Crystal record: PdNb2TeSe5 (Cm)

This crystal was built from PdNb2Se6 (C2/m; itself a constructed crystal) by replacing 16.7% of the Se by Te in an ordered pattern.

The geometry is from r2SCAN+rVV10 (our DFT code, 500 eV cutoff) under symmetry constraints. Single-point runs followed with the hybrid HSE06 (our DFT code) and the hybrid HISS (our DFT code). Values from rVV10 (our DFT code) follow a separate relaxation.

Computing times, on virtual CPUs of a shared AMD EPYC server
Method | k-points | One run
r2SCAN+rVV10 (our DFT code) | 9×9×9 | 4.3 min on 2 CPUs
r2SCAN+rVV10 (VASP) | 9×9×9 | not given
rVV10 (our DFT code) | 9×9×9 | 2.6 min on 2 CPUs
r2SCAN (our DFT code) | 9×9×9 | 2.2 min on 2 CPUs
HISS (our DFT code) | 9×9×9 | 2.5 min on 16 CPUs
HSE06 (our DFT code) | 9×9×9 | 2.2 min on 16 CPUs
One run is the wall time to compute the 9-atom cell from scratch, at fixed geometry with those k-points, plus any analysis of its bands, orbitals and charges, which differs between methods.

HSE06 tends to make a metal's bands too wide and its moments too large, so a GGA is often nearer to measurement. HISS tends to make a metal's bands too wide and its moments too large, so a GGA is often nearer to measurement. HISS is a doubly range-separated hybrid on PBE, with exact exchange only at middle range. The density of states is a broadened average over interpolated bands, and can be 20% or more from the value at the Fermi level itself.

{"space_group": "Cm (No. 8)", "abc_angstrom": [12.899, 3.413, 10.478], "angles": [90, 115.89, 90], "sites": [["Te", "2a", 0.0038, 0, 0.7554], ["Se", "2a", 0.0072, 0, 0.2427], ["Se", "2a", 0.7911, 0, 0.88], ["Se", "2a", 0.2138, 0, 0.1258], ["Se", "2a", 0.6604, 0, 0.5422], ["Se", "2a", 0.3308, 0, 0.4546], ["Nb", "2a", 0.6739, 0, 0.2877], ["Nb", "2a", 0.3161, 0, 0.7079], ["Pd", "2a", 0.003, 0, 0.0036]]}

Method | Formation energy (eV/atom) | Volume per atom (Å³) | Density of states within 0.4 eV of E_F (states/eV per atom)
r2SCAN+rVV10 | −0.762 | 23.06 | 0.18
HSE06 | n/a | n/a | 0.13
rVV10 | −0.603 | 23.82 | 0.24
HISS | n/a | n/a | 0.11

It has no band gap in r2SCAN+rVV10, and the states at the Fermi level are mainly Nb d and Se p. It has none in HISS or HSE06 either.

Its r2SCAN+rVV10 energy of mixing from PdNb2Se6 and PdNb2Te6 in the C2/m structure is −4 meV/atom.